Relaxed structures: P21/c SrNb2O6(010) on F-43m CdTe(110)

1 cell of SrNb2O6(010) on 3 of CdTe(110), with [100] along [1-1-2]; the film is strained by +4.0% and +2.7% in the plane and −3.0% along its normal. The learned potential PET-MAD placed the film on the substrate, for up to three pairs of terminations. DFT then relaxed up to 6 Å on each side of the interface, with the rest of the substrate held and the rest of the film rigid, and the same atoms of each slab alone.

The interface (30 Cd, 28 Nb, 84 O, 14 Sr and 30 Te atoms), relaxed in r2SCAN+rVV10:
186
Lattice="4.6152 6.5269 0 -9.2304 6.5269 0 0 0 56" pbc="T T F"
Te -4.618 5.041 7.34
Te -0.002 5.041 7.34
Te -4.618 11.568 7.34
Cd -2.311 3.733 8.146
Cd 2.304 3.733 8.146
Cd -2.311 10.26 8.146
Cd -4.616 6.459 9.76
Cd -0.001 6.459 9.76
Cd -4.616 12.986 9.76
Te -6.926 8.105 9.888
Te -2.31 8.105 9.888
Te 2.305 8.106 9.888
Cd -2.308 3.264 12.151
Cd 2.308 3.264 12.151
Te -4.615 4.895 12.151
Te 0 4.895 12.151
Cd -2.308 9.79 12.151
Te -4.615 11.422 12.151
Cd 0 0 14.458
Te -2.308 1.632 14.458
Cd -4.615 6.527 14.458
Cd 0 6.527 14.458
Te -6.923 8.159 14.458
Te -2.308 8.159 14.458
Cd -2.308 3.264 16.766
Cd 2.308 3.264 16.766
Te -4.615 4.895 16.766
Te 0 4.895 16.766
Cd -2.308 9.79 16.766
Te -4.615 11.422 16.766
Cd 0 0 19.073
Te -2.308 1.632 19.073
Cd -4.615 6.527 19.073
Cd 0 6.527 19.073
Te -6.923 8.159 19.073
Te -2.308 8.159 19.073
Cd -2.308 3.264 21.381
Cd 2.308 3.263 21.381
Te -4.615 4.895 21.381
Te 0 4.895 21.381
Cd -2.308 9.79 21.381
Te -4.615 11.422 21.381
Cd 0 0 23.689
Te -2.308 1.632 23.689
Cd -4.615 6.527 23.689
Cd 0 6.527 23.689
Te -6.923 8.159 23.689
Te -2.308 8.159 23.689
Te 0.081 4.739 25.846
Cd -2.402 3.358 25.942
Cd -6.736 9.742 25.948
Te -4.683 4.957 26.064
Cd -2.335 9.8 26.05
Te -4.591 11.512 26.071
Cd 0.189 6.91 27.479
Cd -0.058 0.381 28.14
Te -2.19 7.983 28.231
Cd -4.784 6.745 28.335
Te -6.987 8.38 28.271
Te -2.391 1.972 28.451
O -6.88 5.277 30.182
O -4.405 8.897 30.218
O -4.174 5.98 30.446
O -0.249 0.225 30.451
O 2.411 4.264 30.709
Nb -5.344 4.707 31.22
Nb -3.007 7.972 31.22
Sr -1.514 4.125 31.282
Nb -5.831 9.489 31.42
Nb -8.112 6.135 31.455
Sr 1.995 6.597 31.476
O -6.803 7.88 31.482
O -1.81 9.374 31.493
O -1.82 6.525 31.896
O -3.821 3.682 31.976
O -4.277 11.076 32.059
O -1.698 2.113 32.71
O 0.352 5.021 32.715
O -6.097 5.41 32.695
O -4.106 8.208 32.657
O -8.524 7.025 33.258
O 0.254 7.79 33.27
O -6.471 9.806 33.349
Nb -3.52 2.811 33.759
Nb -1.141 6.225 33.807
O 2.659 6.086 33.85
Sr -2.831 10.04 33.893
O -2.195 4.698 34.004
Nb 1.626 4.571 34.131
Nb -0.641 1.405 34.2
Sr -5.986 7.388 34.163
O 0.27 2.925 34.694
O -2.173 7.528 34.727
O -4.888 3.64 34.775
O -2.4 2.112 35.188
O 0.129 5.719 35.183
O -7.038 5.376 35.486
O -4.46 9.023 35.491
O -0.305 0.404 35.937
O 2.413 4.287 35.988
O -4.373 6.209 35.978
Sr -1.333 4.061 36.547
Nb -5.248 4.687 36.506
O -6.801 7.974 36.548
Nb -2.984 7.858 36.571
Nb -5.763 9.473 36.847
Nb -8.115 6.115 36.912
Sr 1.816 6.744 36.869
O -1.945 9.357 36.87
O -1.923 6.518 37.425
O -4.37 11.12 37.445
O -3.824 3.867 37.477
O -6.321 5.429 37.929
O -4.283 8.305 37.928
O -1.707 2.164 38.197
O 0.332 5.042 38.2
O -8.443 7.135 38.647
O 0.242 7.857 38.681
O -6.541 9.777 38.7
Nb -3.5 2.849 39.214
O 2.672 6.092 39.258
Nb -1.148 6.21 39.279
Sr -2.802 10.008 39.257
Nb -0.632 1.429 39.623
Nb 1.635 4.595 39.556
O -2.184 4.711 39.578
Sr -5.949 7.322 39.581
O -2.204 7.552 40.139
O 0.239 2.949 40.153
O -4.92 3.668 40.19
O -2.422 2.111 40.639
O 0.155 5.762 40.635
O -7.038 5.376 40.906
O -4.46 9.023 40.911
O -0.305 0.404 41.357
O 2.413 4.287 41.408
O -4.373 6.209 41.398
Nb -5.248 4.687 41.926
Sr -1.333 4.061 41.967
Nb -2.984 7.858 41.991
O -6.801 7.974 41.968
Nb -8.115 6.115 42.332
Sr 1.816 6.744 42.289
O -1.945 9.357 42.29
Nb -5.763 9.473 42.267
O -1.923 6.518 42.845
O -3.824 3.867 42.897
O -4.37 11.12 42.865
O -6.321 5.429 43.35
O -4.283 8.305 43.349
O -1.734 2.144 43.639
O 0.368 5.088 43.639
O -8.472 7.16 44.065
O 0.207 7.881 44.138
O -6.564 9.792 44.11
Nb -3.49 2.877 44.641
Nb -1.135 6.243 44.693
Sr -2.708 9.919 44.683
O -2.171 4.713 44.945
O 2.66 6.109 44.903
Nb 1.611 4.542 45.023
Sr -5.899 7.253 44.989
Nb -0.61 1.467 45.078
O 0.207 3.043 45.5
O -4.837 3.761 45.608
O -2.262 7.48 45.57
O -2.432 2.186 46.121
O -7.283 5.404 46.096
O 0.092 5.801 46.124
O -4.604 9.093 46.118
O -0.276 0.724 46.918
O 2.206 4.238 46.926
O -4.397 6.193 46.903
Sr -1.641 4.319 47.325
Sr 2.041 6.622 47.404
O -6.861 7.999 47.436
O -1.94 9.41 47.438
Nb -5.216 4.571 47.479
Nb -2.931 7.815 47.495
Nb -8.034 6.044 47.597
Nb -5.637 9.418 47.562
O -4.711 11.333 48.148
O -1.904 6.619 48.316
O -3.855 3.853 48.357
O -6.537 5.461 48.647
O -4.354 8.52 48.672

The strained slab of P21/c SrNb2O6(010) alone (28 Nb, 84 O and 14 Sr atoms), relaxed in r2SCAN+rVV10:
126
Lattice="4.6152 6.5269 0 -9.2304 6.5269 0 0 0 32" pbc="T T F"
O -4.422 8.81 6.739
O -6.856 5.347 6.76
O -0.297 0.432 7.069
O 2.364 4.19 7.119
O -4.068 6.012 7.263
Nb -5.358 4.77 7.799
Nb -3.133 7.922 7.84
Nb -8.168 6.235 7.946
O -1.893 9.333 7.945
Nb -5.837 9.516 7.93
Sr -1.545 4.168 8.001
O -6.823 7.921 7.981
Sr 2.087 6.505 8.096
O -3.87 3.586 8.52
O -1.763 6.566 8.509
O -4.368 11.14 8.518
O -1.719 2.095 9.295
O 0.37 5.023 9.294
O -6.113 5.406 9.298
O -4.161 8.27 9.281
O -8.541 7.041 9.815
O 0.258 7.766 9.905
O -6.509 9.843 9.855
Nb -3.545 2.816 10.335
Nb -1.149 6.265 10.395
Sr -2.893 10.106 10.43
O -2.194 4.697 10.533
O 2.654 6.085 10.461
Nb 1.602 4.566 10.727
Sr -6.044 7.409 10.736
Nb -0.657 1.404 10.782
O 0.27 2.921 11.279
O -2.203 7.542 11.309
O -4.907 3.65 11.356
O -2.407 2.13 11.77
O 0.11 5.71 11.773
O -7.056 5.382 12.069
O -4.478 9.028 12.074
O -0.323 0.41 12.52
O 2.396 4.293 12.572
O -4.391 6.214 12.562
Sr -1.351 4.067 13.13
Nb -5.266 4.693 13.089
O -6.819 7.98 13.132
Nb -3.002 7.864 13.154
Nb -5.781 9.478 13.431
Nb -8.133 6.12 13.495
Sr 1.798 6.75 13.453
O -1.963 9.362 13.453
O -1.941 6.523 14.009
O -4.388 11.125 14.029
O -3.842 3.873 14.06
O -6.339 5.434 14.513
O -4.301 8.311 14.512
O -1.725 2.17 14.78
O 0.314 5.047 14.784
O -8.461 7.14 15.23
O 0.224 7.862 15.264
O -6.559 9.783 15.284
Nb -3.518 2.855 15.797
O 2.654 6.097 15.841
Sr -2.82 10.013 15.84
Nb -1.166 6.215 15.862
Nb 1.617 4.6 16.14
Nb -0.65 1.435 16.206
O -2.202 4.716 16.162
Sr -5.967 7.327 16.165
O 0.221 2.955 16.737
O -2.222 7.557 16.722
O -4.938 3.673 16.773
O -2.44 2.116 17.223
O 0.137 5.768 17.218
O -7.056 5.382 17.49
O -4.478 9.028 17.494
O -0.323 0.41 17.94
O 2.396 4.293 17.992
O -4.391 6.214 17.982
Nb -5.266 4.693 18.509
Sr -1.351 4.067 18.55
Nb -3.002 7.864 18.574
O -6.819 7.98 18.552
Nb -8.133 6.12 18.916
Sr 1.798 6.75 18.873
O -1.963 9.362 18.873
Nb -5.781 9.478 18.851
O -1.941 6.523 19.429
O -4.388 11.125 19.449
O -3.842 3.873 19.48
O -6.339 5.434 19.933
O -4.301 8.311 19.932
O -1.753 2.149 20.223
O 0.35 5.094 20.223
O -8.49 7.165 20.648
O 0.189 7.886 20.721
O -6.582 9.798 20.694
Nb -3.508 2.883 21.224
Nb -1.153 6.248 21.277
Sr -2.726 9.925 21.266
O -2.189 4.719 21.528
O 2.642 6.114 21.487
Nb 1.593 4.547 21.607
Sr -5.917 7.259 21.572
Nb -0.628 1.473 21.661
O 0.189 3.049 22.084
O -4.855 3.767 22.191
O -2.28 7.486 22.153
O -2.45 2.191 22.704
O -7.301 5.41 22.679
O 0.074 5.807 22.708
O -4.622 9.099 22.702
O -0.294 0.73 23.502
O 2.188 4.243 23.51
O -4.415 6.199 23.486
Sr -1.659 4.324 23.908
Sr 2.023 6.628 23.987
O -6.879 8.004 24.02
O -1.958 9.415 24.022
Nb -5.234 4.577 24.063
Nb -2.949 7.82 24.078
Nb -5.655 9.424 24.145
Nb -8.052 6.05 24.181
O -4.729 11.339 24.732
O -3.873 3.859 24.94
O -1.922 6.624 24.9
O -6.554 5.467 25.23
O -4.372 8.526 25.255
